Relaxed structures from a DFT study of an adlayer of CH3C on Si-terminated CoSi2(111)

They can include metastable forms and reference structures, such as a clean host or a free molecule. Learned potentials proposed many of the starting structures, and made any amorphous part.

A slab (C14Co36H21Si72), relaxed in rev-vdW-DF2 with the first 54 atoms held:
143
Lattice="11.3475 0 0 -5.6737 9.8272 0 0 0 27.5" pbc="T T F"
Si 0 2.184 6
Si 3.783 2.184 6
Si 7.565 2.184 6
Si -1.891 5.46 6
Si 1.891 5.46 6
Si 5.674 5.46 6
Si -3.782 8.735 6
Si 0 8.735 6
Si 3.783 8.735 6
Co 1.891 1.092 6.772
Co 5.674 1.092 6.772
Co 9.456 1.092 6.772
Co 0 4.368 6.772
Co 3.783 4.368 6.772
Co 7.565 4.368 6.772
Co -1.891 7.643 6.772
Co 1.891 7.643 6.772
Co 5.674 7.643 6.772
Si 0 0 7.544
Si 3.783 0 7.544
Si 7.565 0 7.544
Si -1.891 3.276 7.544
Si 1.891 3.276 7.544
Si 5.674 3.276 7.544
Si -3.783 6.552 7.544
Si 0 6.552 7.544
Si 3.783 6.552 7.544
Si 1.891 1.092 9.088
Si 5.674 1.092 9.088
Si 9.456 1.092 9.088
Si 0 4.368 9.088
Si 3.783 4.368 9.088
Si 7.565 4.368 9.088
Si -1.891 7.643 9.088
Si 1.891 7.643 9.088
Si 5.674 7.643 9.088
Co 0 0 9.861
Co 3.783 0 9.861
Co 7.565 0 9.861
Co -1.891 3.276 9.861
Co 1.891 3.276 9.861
Co 5.674 3.276 9.861
Co -3.783 6.552 9.861
Co 0 6.552 9.861
Co 3.783 6.552 9.861
Si 0 2.184 10.633
Si 3.783 2.184 10.633
Si 7.565 2.184 10.633
Si -1.891 5.46 10.633
Si 1.891 5.46 10.633
Si 5.674 5.46 10.633
Si -3.782 8.735 10.633
Si 0 8.735 10.633
Si 3.783 8.735 10.633
Si -1.863 3.291 12.173
Si 1.904 3.273 12.189
Si 5.7 3.282 12.161
Si 0.004 6.539 12.194
Si 3.796 6.533 12.158
Si -3.744 6.561 12.169
Si -5.665 9.818 12.186
Si -1.849 9.81 12.185
Si 1.9 9.806 12.176
Co 3.834 2.18 12.947
Co 7.598 2.183 12.887
Co 5.703 5.48 12.909
Co -3.746 8.742 12.942
Co -0.008 2.188 12.975
Co -1.892 5.457 12.995
Co 1.912 5.469 12.974
Co 0.022 8.707 13.026
Co 3.769 8.685 12.958
Si 1.918 1.103 13.69
Si 5.717 1.086 13.728
Si 9.454 1.07 13.714
Si 7.531 4.348 13.723
Si 3.816 4.381 13.695
Si 5.729 7.647 13.71
Si 0.007 4.376 13.769
Si -1.912 7.635 13.806
Si 1.867 7.613 13.837
Si 7.578 2.191 15.117
Si 3.837 2.217 15.194
Si -2.05 5.395 15.246
Si 5.711 5.539 15.161
Si 3.905 8.726 15.183
Si -0.087 2.212 15.276
Si 1.897 5.387 15.266
Si -3.775 8.741 15.264
Si -0.138 8.771 15.306
Co 1.895 1.154 15.968
Co 3.877 4.527 16.005
Co 5.945 1.032 16.113
Co 9.303 1.014 16.066
Co 7.364 4.213 16.121
Co 0.054 4.367 16.131
Co 5.696 7.716 16.082
Co -1.956 7.715 16.201
Co 0.707 6.974 16.418
Si 0.006 0.12 16.662
Si 1.992 9.186 16.682
Si 2.034 3.248 16.823
Si 9.354 3.21 16.817
Si 3.799 0.243 16.875
Si 3.811 6.589 17.027
Si 5.253 3.121 17.443
Si -1.127 5.968 17.526
Si 6.93 6.045 17.603
C 2.2 7.527 17.604
C 3.507 3.87 17.844
C 5.094 1.234 17.878
C -0.886 4.153 17.959
C 6.727 4.162 18.027
C -2.745 6.871 17.984
C 5.364 7.066 17.959
H 0.061 2.558 19.085
C 1.814 7.413 19.079
H 4.432 8.657 19.111
C 5.56 0.784 19.245
H 7.905 2.749 19.226
C -0.284 3.6 19.227
C 5.267 7.94 19.199
H -3.169 8.672 19.178
C 7.456 3.758 19.302
C 3.432 4.38 19.269
H 1.267 6.476 19.28
C -2.66 7.696 19.274
H 6.626 0.993 19.429
H 1.157 8.234 19.394
H 6.176 8.533 19.377
H -0.273 9.529 19.372
H 8.278 4.45 19.543
H 2.525 4.973 19.45
H 4.302 4.999 19.546
H -1.616 7.919 19.549
H 0.579 4.188 19.577
H 2.692 7.421 19.748
H 4.982 1.278 20.049
H 3.39 3.525 19.969
H -1.022 3.585 20.05
H -3.113 7.173 20.137
H 5.089 7.335 20.108
H 6.766 3.746 20.165

A slab (C14Co36H21Si72), relaxed in rev-vdW-DF2 with the first 54 atoms held:
143
Lattice="11.3475 0 0 -5.6737 9.8272 0 0 0 27.5" pbc="T T F"
Si 0 2.184 6
Si 3.783 2.184 6
Si 7.565 2.184 6
Si -1.891 5.46 6
Si 1.891 5.46 6
Si 5.674 5.46 6
Si -3.782 8.735 6
Si 0 8.735 6
Si 3.783 8.735 6
Co 1.891 1.092 6.772
Co 5.674 1.092 6.772
Co 9.456 1.092 6.772
Co 0 4.368 6.772
Co 3.783 4.368 6.772
Co 7.565 4.368 6.772
Co -1.891 7.643 6.772
Co 1.891 7.643 6.772
Co 5.674 7.643 6.772
Si 0 0 7.544
Si 3.783 0 7.544
Si 7.565 0 7.544
Si -1.891 3.276 7.544
Si 1.891 3.276 7.544
Si 5.674 3.276 7.544
Si -3.783 6.552 7.544
Si 0 6.552 7.544
Si 3.783 6.552 7.544
Si 1.891 1.092 9.088
Si 5.674 1.092 9.088
Si 9.456 1.092 9.088
Si 0 4.368 9.088
Si 3.783 4.368 9.088
Si 7.565 4.368 9.088
Si -1.891 7.643 9.088
Si 1.891 7.643 9.088
Si 5.674 7.643 9.088
Co 0 0 9.861
Co 3.783 0 9.861
Co 7.565 0 9.861
Co -1.891 3.276 9.861
Co 1.891 3.276 9.861
Co 5.674 3.276 9.861
Co -3.783 6.552 9.861
Co 0 6.552 9.861
Co 3.783 6.552 9.861
Si 0 2.184 10.633
Si 3.783 2.184 10.633
Si 7.565 2.184 10.633
Si -1.891 5.46 10.633
Si 1.891 5.46 10.633
Si 5.674 5.46 10.633
Si -3.782 8.735 10.633
Si 0 8.735 10.633
Si 3.783 8.735 10.633
Si 3.832 6.542 12.145
Si 7.572 0.004 12.176
Si 1.903 3.274 12.186
Si 5.707 3.258 12.188
Si 9.455 3.269 12.186
Si -3.731 6.572 12.173
Si 0.034 6.568 12.168
Si -1.872 9.821 12.198
Si 5.671 9.823 12.192
Co -1.835 5.478 12.916
Co 1.937 5.486 12.929
Co 5.738 5.472 12.895
Co 3.77 8.69 12.949
Co -0.007 2.183 12.964
Co 3.793 2.175 12.959
Co 7.576 2.161 13.03
Co 0.02 8.735 12.992
Co -3.782 8.759 12.974
Si 3.834 4.38 13.649
Si 9.46 1.07 13.733
Si 0.042 4.376 13.724
Si 7.602 4.377 13.706
Si -1.918 7.648 13.748
Si 1.867 7.628 13.72
Si 5.706 7.623 13.714
Si 1.897 1.11 13.762
Si 5.671 1.095 13.773
Si -1.868 5.453 15.157
Si 1.917 5.455 15.214
Si 5.777 5.474 15.152
Si 3.923 8.758 15.165
Si -0.06 2.237 15.261
Si 3.781 2.259 15.274
Si -3.842 8.732 15.319
Si -0.169 8.731 15.263
Si 7.523 2.202 15.375
Co 3.911 4.499 15.91
Co 7.669 4.396 16.038
Co 5.649 1.111 16.099
Co 9.404 1.08 16.053
Co 1.855 1.219 16.084
Co 0.079 4.419 16.053
Co -1.978 7.639 16.109
Co 5.599 7.601 16.114
Co 0.609 6.926 16.432
Si 2.058 8.806 16.568
Si -0.005 0.062 16.664
Si 3.709 0.089 16.669
Si -1.851 3.282 16.759
Si 5.682 3.405 16.789
Si 2.002 3.452 16.814
C 7.526 0.788 16.941
Si 3.607 6.192 17.474
Si 6.966 6.236 17.507
Si -1.188 5.998 17.568
C 2.106 7.361 17.721
C 3.217 4.385 17.901
C 6.845 4.371 17.894
C -0.815 4.211 17.954
C -2.732 7.001 17.999
C 5.255 7.003 17.99
C 7.613 1.124 18.427
H 7.966 2.147 18.59
H 8.343 0.468 18.934
H 6.641 1.01 18.94
H 4.047 2.651 18.987
H 0.215 2.662 19.069
C 3.781 3.716 19.144
H -3.234 8.863 19.054
C -0.132 3.704 19.201
C 1.613 7.441 19.167
C -2.634 7.946 19.196
C 5.21 7.886 19.231
H 4.339 8.565 19.189
C 7.281 4.171 19.344
H 0.746 8.114 19.269
H 6.098 8.525 19.341
H -1.596 8.281 19.366
H 8.377 4.114 19.45
H 4.668 4.231 19.54
H 0.747 4.311 19.473
H 1.315 6.447 19.541
H 6.839 3.274 19.801
H 3.013 3.732 19.938
H 2.394 7.817 19.854
H 6.956 5.022 19.97
H -0.82 3.711 20.066
H -2.981 7.468 20.13
H 5.111 7.289 20.158

A slab (C14Co36H21Si72), relaxed in rev-vdW-DF2 with the first 54 atoms held:
143
Lattice="11.3475 0 0 -5.6737 9.8272 0 0 0 27.5" pbc="T T F"
Si 0 2.184 6
Si 3.783 2.184 6
Si 7.565 2.184 6
Si -1.891 5.46 6
Si 1.891 5.46 6
Si 5.674 5.46 6
Si -3.782 8.735 6
Si 0 8.735 6
Si 3.783 8.735 6
Co 1.891 1.092 6.772
Co 5.674 1.092 6.772
Co 9.456 1.092 6.772
Co 0 4.368 6.772
Co 3.783 4.368 6.772
Co 7.565 4.368 6.772
Co -1.891 7.643 6.772
Co 1.891 7.643 6.772
Co 5.674 7.643 6.772
Si 0 0 7.544
Si 3.783 0 7.544
Si 7.565 0 7.544
Si -1.891 3.276 7.544
Si 1.891 3.276 7.544
Si 5.674 3.276 7.544
Si -3.783 6.552 7.544
Si 0 6.552 7.544
Si 3.783 6.552 7.544
Si 1.891 1.092 9.088
Si 5.674 1.092 9.088
Si 9.456 1.092 9.088
Si 0 4.368 9.088
Si 3.783 4.368 9.088
Si 7.565 4.368 9.088
Si -1.891 7.643 9.088
Si 1.891 7.643 9.088
Si 5.674 7.643 9.088
Co 0 0 9.861
Co 3.783 0 9.861
Co 7.565 0 9.861
Co -1.891 3.276 9.861
Co 1.891 3.276 9.861
Co 5.674 3.276 9.861
Co -3.783 6.552 9.861
Co 0 6.552 9.861
Co 3.783 6.552 9.861
Si 0 2.184 10.633
Si 3.783 2.184 10.633
Si 7.565 2.184 10.633
Si -1.891 5.46 10.633
Si 1.891 5.46 10.633
Si 5.674 5.46 10.633
Si -3.782 8.735 10.633
Si 0 8.735 10.633
Si 3.783 8.735 10.633
Si -1.865 3.282 12.186
Si 1.91 3.258 12.184
Si 5.68 3.276 12.179
Si 0.029 6.545 12.178
Si 3.817 6.547 12.171
Si -3.728 6.565 12.188
Si -5.623 9.816 12.185
Si -1.892 9.794 12.211
Si 1.888 9.823 12.192
Co 7.564 2.201 12.944
Co 1.916 5.46 12.914
Co 5.726 5.476 12.913
Co 3.811 8.743 12.892
Co 0.029 2.17 12.96
Co 3.79 2.169 12.95
Co -1.842 5.481 12.951
Co -3.777 8.712 13.044
Co 0.001 8.702 12.979
Si 5.669 1.074 13.706
Si 9.459 1.096 13.666
Si 0.033 4.367 13.733
Si 3.811 4.374 13.658
Si 7.606 4.391 13.724
Si 1.921 7.64 13.695
Si 1.911 1.071 13.794
Si -1.891 7.632 13.836
Si 5.651 7.628 13.759
Si 0.009 2.16 15.237
Si 7.546 2.222 15.228
Si -1.842 5.422 15.245
Si 1.896 5.442 15.18
Si 5.752 5.432 15.179
Si 3.766 8.775 15.152
Si 3.751 2.206 15.255
Si 0.015 8.64 15.304
Si -3.908 8.572 15.389
Co 3.868 4.446 15.933
Co 5.655 1.079 16.006
Co 9.45 1.104 15.959
Co 2.037 7.657 16.023
Co 0.078 4.35 16.128
Co 7.698 4.367 16.066
Co 1.909 1.117 16.229
Co 5.381 7.548 16.158
Co -1.958 7.536 16.272
Si 7.573 0.04 16.575
Si 5.659 3.277 16.695
Si -1.829 9.78 16.665
Si 9.484 3.199 16.79
Si 1.998 3.374 16.779
Si 5.545 9.776 16.805
Si 0.178 6.524 16.877
Si 6.602 6.033 17.539
Si 3.323 6.15 17.623
C -2.991 6.775 17.661
C 1.254 0.608 17.834
C -0.494 3.892 17.798
C 6.77 4.172 17.869
C 3.179 4.275 17.878
C 1.663 7.059 17.916
C 4.995 6.921 18.081
H 7.571 2.467 18.945
H -1.587 5.755 18.912
H 4.17 2.659 18.985
C -2.326 6.576 19.004
H 0.563 8.583 19.018
C 7.345 3.538 19.116
C 3.797 3.692 19.133
C 1.452 7.937 19.139
C 1.714 0.488 19.234
C -0.02 3.801 19.196
H 0.449 2.806 19.331
H -1.739 7.46 19.3
H 2.308 8.6 19.348
H 4.491 8.694 19.288
H -3.511 9.306 19.349
H 0.748 4.556 19.438
C 5.077 7.758 19.355
H 2.498 1.214 19.497
H 8.273 4.019 19.461
H 4.642 4.293 19.503
H 6.11 8.047 19.596
H -3.014 6.312 19.829
H 3.043 3.651 19.941
H -0.842 3.846 19.931
H 0.891 0.541 19.967
H 6.629 3.58 19.957
H 1.284 7.323 20.044
H 4.69 7.196 20.225

A slab (C16Co36H24Si72), relaxed in rev-vdW-DF2 with the first 54 atoms held:
148
Lattice="11.3475 0 0 -5.6737 9.8272 0 0 0 27.5" pbc="T T F"
Si 0 2.184 6
Si 3.783 2.184 6
Si 7.565 2.184 6
Si -1.891 5.46 6
Si 1.891 5.46 6
Si 5.674 5.46 6
Si -3.782 8.735 6
Si 0 8.735 6
Si 3.783 8.735 6
Co 1.891 1.092 6.772
Co 5.674 1.092 6.772
Co 9.456 1.092 6.772
Co 0 4.368 6.772
Co 3.783 4.368 6.772
Co 7.565 4.368 6.772
Co -1.891 7.643 6.772
Co 1.891 7.643 6.772
Co 5.674 7.643 6.772
Si 0 0 7.544
Si 3.783 0 7.544
Si 7.565 0 7.544
Si -1.891 3.276 7.544
Si 1.891 3.276 7.544
Si 5.674 3.276 7.544
Si -3.783 6.552 7.544
Si 0 6.552 7.544
Si 3.783 6.552 7.544
Si 1.891 1.092 9.088
Si 5.674 1.092 9.088
Si 9.456 1.092 9.088
Si 0 4.368 9.088
Si 3.783 4.368 9.088
Si 7.565 4.368 9.088
Si -1.891 7.643 9.088
Si 1.891 7.643 9.088
Si 5.674 7.643 9.088
Co 0 0 9.861
Co 3.783 0 9.861
Co 7.565 0 9.861
Co -1.891 3.276 9.861
Co 1.891 3.276 9.861
Co 5.674 3.276 9.861
Co -3.783 6.552 9.861
Co 0 6.552 9.861
Co 3.783 6.552 9.861
Si 0 2.184 10.633
Si 3.783 2.184 10.633
Si 7.565 2.184 10.633
Si -1.891 5.46 10.633
Si 1.891 5.46 10.633
Si 5.674 5.46 10.633
Si -3.782 8.735 10.633
Si 0 8.735 10.633
Si 3.783 8.735 10.633
Si 3.744 0.004 12.18
Si 7.606 0.025 12.183
Si -1.872 3.262 12.18
Si 1.911 3.292 12.164
Si 5.722 3.314 12.198
Si 3.851 6.523 12.202
Si 7.565 6.482 12.212
Si -0.02 6.584 12.167
Si 5.695 9.772 12.188
Co 0.031 2.155 12.901
Co 3.804 2.216 12.899
Co 1.881 5.508 12.883
Co -0.02 8.815 12.873
Co 7.596 2.211 12.99
Co -1.859 5.42 12.984
Co -3.782 8.659 12.991
Co 3.805 8.701 12.967
Co 5.693 5.422 13.169
Si 1.899 1.036 13.65
Si 9.486 1.068 13.728
Si 5.683 1.17 13.738
Si 0.065 4.311 13.686
Si 3.72 4.388 13.745
Si -1.858 7.618 13.729
Si 1.849 7.691 13.66
Si 5.67 7.611 13.814
Si 7.594 4.368 13.902
Si 3.73 2.182 15.135
Si 1.825 5.594 15.124
Si -0.03 8.899 15.105
Si 0.017 2.077 15.168
Si -1.707 5.32 15.227
Si 7.637 2.147 15.308
Si 3.683 8.641 15.281
Si -3.737 8.559 15.351
Si 5.581 5.251 15.572
Co 1.964 1.006 15.919
Co 0.256 4.294 16.028
Co 1.642 7.8 15.97
Co 9.518 1.036 16.108
Co 5.724 1.201 16.12
Co 3.458 4.327 16.073
Co 5.563 7.572 16.11
Co -1.651 7.679 16.061
Co 7.678 4.186 16.277
Si 3.856 0.041 16.565
Si -5.626 9.765 16.743
Si 7.541 0.024 16.822
Si 3.394 6.508 16.817
Si -1.61 3.189 16.855
C 6.609 6.032 17.113
Si -2.892 6.157 17.106
Si 4.703 2.925 17.222
Si 0.235 6.235 17.195
C 6.528 2.855 17.33
Si 1.529 2.703 17.532
C 9.012 0.558 17.793
C 1.27 0.834 17.815
C 1.856 6.952 17.848
C -0.113 3.605 17.928
C -1.399 6.791 17.98
C 3.178 3.358 18.144
H 5.04 5.46 18.542
C 6.025 5.951 18.523
H 8.125 2.302 18.723
C 7.062 2.589 18.728
H 5.873 6.967 18.927
H -3.698 8.937 18.908
C 1.893 0.202 19.037
C 9.563 0.479 19.171
H 6.684 5.417 19.232
C 1.953 7.619 19.213
H 2.9 0.597 19.267
H 6.502 1.804 19.271
H 7.014 3.515 19.328
C -0.273 4.15 19.344
C -1.4 7.499 19.326
H -0.884 8.472 19.295
H 1.334 8.528 19.311
H 4.446 9.355 19.284
H 10.294 1.282 19.365
C 3.222 4.044 19.506
H -1.244 4.651 19.48
H 2.763 5.045 19.486
H 2.987 7.896 19.461
H 0.517 4.86 19.642
H -2.416 7.681 19.706
H 1.264 0.369 19.932
H 8.78 0.483 19.946
H 4.243 4.156 19.901
H 1.62 6.925 20.006
H -0.234 3.314 20.067
H -0.887 6.885 20.087
H 2.665 3.446 20.25

A slab (C16Co36H24Si72), relaxed in rev-vdW-DF2 with the first 54 atoms held:
148
Lattice="11.3475 0 0 -5.6737 9.8272 0 0 0 27.5" pbc="T T F"
Si 0 2.184 6
Si 3.783 2.184 6
Si 7.565 2.184 6
Si -1.891 5.46 6
Si 1.891 5.46 6
Si 5.674 5.46 6
Si -3.782 8.735 6
Si 0 8.735 6
Si 3.783 8.735 6
Co 1.891 1.092 6.772
Co 5.674 1.092 6.772
Co 9.456 1.092 6.772
Co 0 4.368 6.772
Co 3.783 4.368 6.772
Co 7.565 4.368 6.772
Co -1.891 7.643 6.772
Co 1.891 7.643 6.772
Co 5.674 7.643 6.772
Si 0 0 7.544
Si 3.783 0 7.544
Si 7.565 0 7.544
Si -1.891 3.276 7.544
Si 1.891 3.276 7.544
Si 5.674 3.276 7.544
Si -3.783 6.552 7.544
Si 0 6.552 7.544
Si 3.783 6.552 7.544
Si 1.891 1.092 9.088
Si 5.674 1.092 9.088
Si 9.456 1.092 9.088
Si 0 4.368 9.088
Si 3.783 4.368 9.088
Si 7.565 4.368 9.088
Si -1.891 7.643 9.088
Si 1.891 7.643 9.088
Si 5.674 7.643 9.088
Co 0 0 9.861
Co 3.783 0 9.861
Co 7.565 0 9.861
Co -1.891 3.276 9.861
Co 1.891 3.276 9.861
Co 5.674 3.276 9.861
Co -3.783 6.552 9.861
Co 0 6.552 9.861
Co 3.783 6.552 9.861
Si 0 2.184 10.633
Si 3.783 2.184 10.633
Si 7.565 2.184 10.633
Si -1.891 5.46 10.633
Si 1.891 5.46 10.633
Si 5.674 5.46 10.633
Si -3.782 8.735 10.633
Si 0 8.735 10.633
Si 3.783 8.735 10.633
Si 3.795 6.546 12.148
Si 7.569 0.01 12.162
Si 1.906 3.223 12.183
Si -1.881 3.292 12.176
Si 5.683 3.286 12.15
Si -3.749 6.573 12.168
Si 0.028 6.559 12.189
Si -1.852 9.777 12.187
Si 5.667 9.811 12.186
Co 7.559 2.205 12.928
Co 1.929 5.422 12.927
Co 5.694 5.492 12.909
Co 3.838 2.126 12.952
Co -0.022 2.17 12.979
Co -1.873 5.489 12.959
Co -3.767 8.739 12.976
Co 3.744 8.695 12.973
Co 0.057 8.726 13.06
Si 3.825 4.355 13.643
Si 1.877 1.091 13.739
Si 9.436 1.089 13.74
Si 0.004 4.372 13.732
Si 7.555 4.406 13.698
Si 5.706 7.641 13.747
Si 5.729 1.076 13.823
Si 1.879 7.545 13.776
Si -1.894 7.666 13.804
Si 7.57 2.306 15.145
Si 3.682 2.231 15.168
Si 1.937 5.339 15.205
Si -1.994 5.489 15.208
Si 5.693 5.528 15.159
Si 3.913 8.766 15.176
Si -0.102 2.205 15.296
Si -3.813 8.71 15.329
Si 0.02 8.785 15.344
Co 3.97 4.309 15.932
Co 1.87 1.155 16.056
Co 7.483 4.336 16.075
Co -0.003 4.412 16.063
Co 9.229 1.053 16.151
Co 5.611 7.663 16.158
Co -1.87 7.811 16.156
Co 6.545 0.839 16.441
Co 0.687 6.858 16.368
Si -0.026 0.096 16.723
Si 2.185 8.765 16.744
Si 4.043 0.351 16.76
Si 9.394 3.28 16.795
Si 1.933 3.397 16.838
Si 5.528 3.164 17.135
Si 3.681 6.072 17.382
Si 6.994 6.185 17.425
Si -1.148 6.035 17.526
C 8.053 0.565 17.634
C 2.149 7.163 17.672
C 5.218 1.409 17.827
C 3.197 4.314 17.902
C 6.794 4.313 17.946
C -2.732 7.013 17.916
C -0.905 4.231 17.973
C 5.284 6.91 17.972
H -3.284 8.846 18.981
C 8.434 0.768 19.07
H 0.038 2.607 19.066
C 1.651 7.141 19.117
C -2.702 7.919 19.146
C -0.26 3.662 19.214
H 9.421 0.312 19.251
C 5.322 1.038 19.298
H 8.554 1.832 19.322
C 3.543 3.821 19.299
C 5.245 7.619 19.317
H 0.806 7.831 19.273
H 5.691 0.006 19.423
H 3.365 2.745 19.427
C 7.314 4.207 19.369
H 1.313 6.129 19.395
H -1.676 8.235 19.39
H 4.294 8.159 19.442
H 6.049 8.358 19.44
H 0.641 4.215 19.521
H 8.302 4.681 19.491
H 4.576 4.04 19.613
H 7.395 3.167 19.712
H 7.727 0.32 19.786
H 4.331 1.067 19.781
H 2.439 7.42 19.842
H 5.979 1.7 19.879
H 2.884 4.337 20.021
H -3.115 7.425 20.046
H -0.961 3.682 20.069
H 6.621 4.709 20.07
H 5.315 6.902 20.158

A slab (C16Co36H24Si72), relaxed in rev-vdW-DF2 with the first 54 atoms held:
148
Lattice="11.3475 0 0 -5.6737 9.8272 0 0 0 27.5" pbc="T T F"
Si 0 2.184 6
Si 3.783 2.184 6
Si 7.565 2.184 6
Si -1.891 5.46 6
Si 1.891 5.46 6
Si 5.674 5.46 6
Si -3.782 8.735 6
Si 0 8.735 6
Si 3.783 8.735 6
Co 1.891 1.092 6.772
Co 5.674 1.092 6.772
Co 9.456 1.092 6.772
Co 0 4.368 6.772
Co 3.783 4.368 6.772
Co 7.565 4.368 6.772
Co -1.891 7.643 6.772
Co 1.891 7.643 6.772
Co 5.674 7.643 6.772
Si 0 0 7.544
Si 3.783 0 7.544
Si 7.565 0 7.544
Si -1.891 3.276 7.544
Si 1.891 3.276 7.544
Si 5.674 3.276 7.544
Si -3.783 6.552 7.544
Si 0 6.552 7.544
Si 3.783 6.552 7.544
Si 1.891 1.092 9.088
Si 5.674 1.092 9.088
Si 9.456 1.092 9.088
Si 0 4.368 9.088
Si 3.783 4.368 9.088
Si 7.565 4.368 9.088
Si -1.891 7.643 9.088
Si 1.891 7.643 9.088
Si 5.674 7.643 9.088
Co 0 0 9.861
Co 3.783 0 9.861
Co 7.565 0 9.861
Co -1.891 3.276 9.861
Co 1.891 3.276 9.861
Co 5.674 3.276 9.861
Co -3.783 6.552 9.861
Co 0 6.552 9.861
Co 3.783 6.552 9.861
Si 0 2.184 10.633
Si 3.783 2.184 10.633
Si 7.565 2.184 10.633
Si -1.891 5.46 10.633
Si 1.891 5.46 10.633
Si 5.674 5.46 10.633
Si -3.782 8.735 10.633
Si 0 8.735 10.633
Si 3.783 8.735 10.633
Si 3.803 6.53 12.149
Si 0.006 -0.001 12.184
Si -1.889 3.29 12.182
Si 1.907 3.283 12.178
Si 5.722 3.267 12.175
Si -3.75 6.556 12.169
Si -0.011 6.558 12.194
Si -1.852 9.816 12.182
Si 1.894 9.819 12.179
Co 3.829 2.185 12.921
Co 1.909 5.474 12.948
Co 5.706 5.467 12.904
Co -3.755 8.742 12.933
Co 3.775 8.683 12.941
Co 0 2.205 12.953
Co 7.601 2.162 12.992
Co -1.903 5.465 12.996
Co 0.011 8.735 13.041
Si 1.922 1.103 13.66
Si 9.475 1.064 13.693
Si 0.005 4.393 13.746
Si 3.81 4.382 13.667
Si 1.866 7.625 13.736
Si 5.729 7.633 13.695
Si 5.702 1.111 13.779
Si 7.53 4.343 13.763
Si -1.913 7.651 13.798
Si 5.706 5.532 15.148
Si -0.06 2.259 15.25
Si 3.804 2.252 15.172
Si 1.884 5.429 15.244
Si -2.057 5.45 15.248
Si 3.958 8.74 15.156
Si 7.553 2.151 15.325
Si -3.786 8.747 15.255
Si -0.203 8.856 15.33
Co 1.871 1.181 15.918
Co 9.447 1.08 15.984
Co 3.855 4.538 15.961
Co 0.04 4.425 16.101
Co 5.702 7.672 16.073
Co 5.732 1.206 16.178
Co 7.347 4.261 16.182
Co -1.965 7.731 16.192
Co 0.641 6.981 16.369
Si 2.054 8.828 16.527
Si 0.05 0.095 16.6
Si 9.395 3.313 16.726
Si 3.715 0.275 16.84
Si 1.992 3.289 16.753
C 7.592 0.794 16.943
Si 3.831 6.486 17.089
Si 5.199 3.223 17.405
Si -1.122 5.997 17.547
Si 6.994 6.168 17.497
C 2.21 7.357 17.632
C 3.436 3.93 17.81
C 4.818 1.364 17.938
C -0.899 4.182 17.959
C 6.664 4.261 18.037
C -2.707 6.927 18.002
C 5.381 7.048 17.963
C 7.993 1.128 18.375
H 8.036 2.213 18.544
H 8.994 0.728 18.615
H 0.074 2.551 19.017
H 7.298 0.697 19.11
C 1.752 7.418 19.086
C -0.315 3.569 19.208
C 5.281 7.907 19.211
H 4.404 8.575 19.16
H -3.162 8.738 19.171
C 3.327 4.39 19.251
C -2.631 7.773 19.274
H 1.054 8.255 19.253
C 4.985 1.054 19.407
H 2.416 4.975 19.43
H 1.214 6.503 19.387
H 6.16 8.549 19.362
C 7.171 4.23 19.477
H -1.588 8.02 19.533
H 5.307 0.01 19.573
H 0.51 4.163 19.63
H 8.197 4.627 19.566
H 4.189 4.995 19.579
H 2.592 7.543 19.792
H 4.009 1.154 19.918
H 5.69 1.71 19.938
H 7.167 3.221 19.919
H 3.267 3.508 19.915
H -1.083 3.475 19.999
H 6.524 4.845 20.13
H -3.065 7.253 20.149
H 5.165 7.289 20.122
